Relaxed crystal structures

Ca2RhRuO6 (C2/m), relaxed in r2SCAN:
{"group": "C2/m", "cell": {"a": 9.788, "b": 3.113, "c": 7.311, "beta": 90.3}, "sites": [["Ca", "4i", 0.2512, 0, 0.2445], ["Rh", "2a", 0, 0, 0], ["Ru", "2c", 0, 0, 0.5], ["O", "4i", 0.0736, 0, 0.7461], ["O", "4i", 0.3723, 0, 0.9494], ["O", "4i", 0.3738, 0, 0.5531]]}

Ca2CrRuO6 (R-3), relaxed in r2SCAN:
{"group": "R-3", "cell": {"a": 5.423, "c": 12.993}, "sites": [["Ca", "6c", 0, 0, 0.2495], ["Cr", "3a", 0, 0, 0], ["Ru", "3b", 0, 0, 0.5], ["O", "18f", 0.5735, 0.0002, 0.2502]]}

Sr2CrRuO6 (R-3), relaxed in r2SCAN:
{"group": "R-3", "cell": {"a": 5.501, "c": 13.41}, "sites": [["Sr", "6c", 0, 0, 0.2499], ["Cr", "3a", 0, 0, 0], ["Ru", "3b", 0, 0, 0.5], ["O", "18f", 0.5274, 0, 0.25]]}

Na2RuOsO6 (R-3), relaxed in r2SCAN:
{"group": "R-3", "cell": {"a": 5.361, "c": 13.043}, "sites": [["Na", "6c", 0, 0, 0.2496], ["Os", "3a", 0, 0, 0], ["Ru", "3b", 0, 0, 0.5], ["O", "18f", 0.5768, 0.0029, 0.2502]]}

La2NiRuO6 (R-3), relaxed in r2SCAN:
{"group": "R-3", "cell": {"a": 5.674, "c": 13.074}, "sites": [["La", "6c", 0, 0, 0.2506], ["Ni", "3a", 0, 0, 0], ["Ru", "3b", 0, 0, 0.5], ["O", "18f", 0.5767, -0.0013, 0.2483]]}

Sr2CrRuO6 (R-3), relaxed in HSE06:
{"group": "R-3", "cell": {"a": 5.494, "c": 13.4}, "sites": [["Sr", "6c", 0, 0, 0.2499], ["Cr", "3a", 0, 0, 0], ["Ru", "3b", 0, 0, 0.5], ["O", "18f", 0.5257, -0.0029, 0.2494]]}

Sr2CrRuO6 (I4/m), relaxed in r2SCAN:
{"group": "I4/m", "cell": {"a": 5.48, "c": 7.799}, "sites": [["Sr", "4d", 0, 0.5, 0.25], ["Cr", "2a", 0, 0, 0], ["Ru", "2b", 0, 0, 0.5], ["O", "4e", 0, 0, 0.25], ["O", "8h", 0.2734, 0.2264, 0]]}
